Relaxed structures: Amm2 BaTiO3(100) on P4mm PbTiO3(100)

1 cell of BaTiO3(100) on 1 of PbTiO3(100), with [01-1] along [010]; the film is strained by +3.0% and −2.9% in the plane and +0.5% along its normal. The learned potential PET-MAD placed the film on the substrate, for up to three pairs of terminations. DFT then relaxed up to 6 Å on each side of the interface, with the rest of the substrate held and the rest of the film rigid, and the same atoms of each slab alone.

The strained slab of Amm2 BaTiO3(100) alone (5 Ba, 15 O and 5 Ti atoms), relaxed in r2SCAN+rVV10:
25
Lattice="3.8953 0 0 0 4.1329 0 0 0 32" pbc="T T F"
O 1.949 2.425 7.032
Ba 0.001 0.254 7.075
O 1.949 0.403 8.935
Ti 1.947 2.274 8.931
O 0.002 2.43 8.96
Ba 0.003 0.269 10.986
O 1.948 2.416 10.971
O 1.931 0.439 12.956
Ti 1.966 2.256 12.95
O 3.89 2.468 12.957
Ba 0.003 0.268 14.95
O 1.949 2.418 14.954
O 1.931 0.439 16.948
Ti 1.966 2.256 16.942
O 3.89 2.468 16.949
Ba 0.003 0.268 18.942
O 1.949 2.418 18.946
O 1.948 0.448 20.925
Ti 1.954 2.256 20.908
O 3.894 2.46 20.931
O 1.947 2.429 22.92
Ba 0.005 0.277 23.001
Ti 1.961 2.266 24.798
O 1.945 0.507 24.882
O 3.884 2.499 24.962

The interface (5 Ba, 30 O, 5 Pb and 10 Ti atoms), relaxed in r2SCAN+rVV10:
50
Lattice="3.8953 0 0 0 4.1329 0 0 0 50.4" pbc="T T F"
O 1.945 2.581 6.508
Pb 0.01 3.959 6.519
O 1.941 0.439 8.368
Ti 1.952 2.214 8.355
O 3.893 2.579 8.387
O 1.944 2.558 10.36
Pb 0.008 4.118 10.383
O 1.948 0.443 12.293
Ti 1.948 2.231 12.293
O 0 2.542 12.293
Pb 0 0.016 14.241
O 1.948 2.542 14.241
O 1.948 0.443 16.189
Ti 1.948 2.231 16.189
O 0 2.542 16.189
Pb 0 0.016 18.136
O 1.948 2.542 18.136
O 1.947 0.453 20.077
Ti 1.948 2.229 20.073
O 0.001 2.539 20.083
O 1.947 2.533 22.027
Pb 0.005 0.06 22.058
O 1.949 0.452 23.792
Ti 1.95 2.174 23.92
O 0.001 2.54 24.109
O 1.949 2.607 25.901
Ti 0.002 2.942 26.084
O 0.002 0.535 26.181
Ba 1.95 0.755 28.016
O 0.003 2.707 28.036
O 0.002 0.573 30.034
O 1.952 2.7 30.016
Ti 3.894 2.886 30.03
Ba 1.952 0.741 32.011
O 0.002 2.724 32.015
O 3.879 0.57 34.008
O 1.944 2.674 34.009
Ti 0.02 2.885 34.002
Ba 1.952 0.741 36.002
O 0.002 2.724 36.006
O 3.879 0.57 38
O 1.944 2.674 38.001
Ti 0.02 2.885 37.994
Ba 1.951 0.74 39.968
O 0 2.722 39.974
O 0 0.602 42.021
O 1.949 2.703 41.991
Ti 3.893 2.863 42.018
Ba 1.949 0.749 43.876
O 3.895 2.71 43.914

The strained slab of Amm2 BaTiO3(100) alone (5 Ba, 15 O and 5 Ti atoms), relaxed in r2SCAN+rVV10:
25
Lattice="3.8953 0 0 0 4.1329 0 0 0 32" pbc="T T F"
O 0.009 0.509 7.123
O 1.96 2.65 7.053
Ti 3.895 2.881 7.204
Ba 1.954 0.734 8.995
O 0.006 2.719 9.078
O 0.004 0.572 11.076
O 1.949 2.696 11.072
Ti 0.013 2.893 11.09
Ba 1.955 0.747 13.056
O 0.006 2.729 13.059
Ti 0.023 2.891 15.047
O 3.883 0.576 15.053
O 1.947 2.68 15.054
Ba 1.955 0.747 17.047
O 0.006 2.729 17.051
O 3.883 0.576 19.045
O 1.947 2.68 19.046
Ti 0.023 2.891 19.039
Ba 1.955 0.746 21.012
O 0.004 2.728 21.019
O 1.952 2.709 23.036
O 0.004 0.608 23.066
Ti 0.001 2.869 23.062
Ba 1.952 0.755 24.92
O 0.003 2.716 24.959

The interface (5 Ba, 30 O, 5 Pb and 10 Ti atoms), relaxed in r2SCAN+rVV10:
50
Lattice="3.8953 0 0 0 4.1329 0 0 0 50.4" pbc="T T F"
O 0.003 2.51 6.512
O 1.948 0.468 6.622
Ti 1.946 2.236 6.701
Pb 0 0.076 8.365
O 1.948 2.512 8.51
O 1.946 0.462 10.476
Ti 1.941 2.227 10.496
O 0.001 2.549 10.473
Pb 0 0.016 12.409
O 1.948 2.542 12.409
O 1.948 0.443 14.357
Ti 1.948 2.231 14.357
O 0 2.542 14.357
Pb 0 0.016 16.305
O 1.948 2.542 16.305
O 1.948 0.443 18.252
Ti 1.948 2.231 18.252
O 0 2.542 18.252
Pb 0.003 0.006 20.193
O 1.947 2.546 20.195
O 1.948 0.451 22.141
Ti 1.95 2.224 22.141
O 0 2.545 22.137
Pb 0.004 0.001 24.078
O 1.948 2.548 24.084
O 1.948 0.445 26.039
Ti 1.95 2.24 26.034
O 0.001 2.492 26.024
Ba 0 0.267 28.014
O 1.949 2.419 28.018
O 1.949 0.433 30.006
Ti 1.944 2.258 30.007
O 0.004 2.443 30.005
Ba 0.003 0.267 31.992
O 1.949 2.417 31.996
O 1.931 0.438 33.99
Ti 1.966 2.256 33.984
O 3.89 2.467 33.991
Ba 0.003 0.267 35.984
O 1.949 2.417 35.988
O 1.931 0.438 37.982
Ti 1.966 2.256 37.976
O 3.89 2.467 37.983
Ba 0.002 0.268 39.949
O 1.947 2.419 39.956
O 1.947 0.406 42.003
Ti 1.944 2.278 41.999
O 0 2.438 41.973
Ba 0 0.259 43.857
O 1.946 2.431 43.896
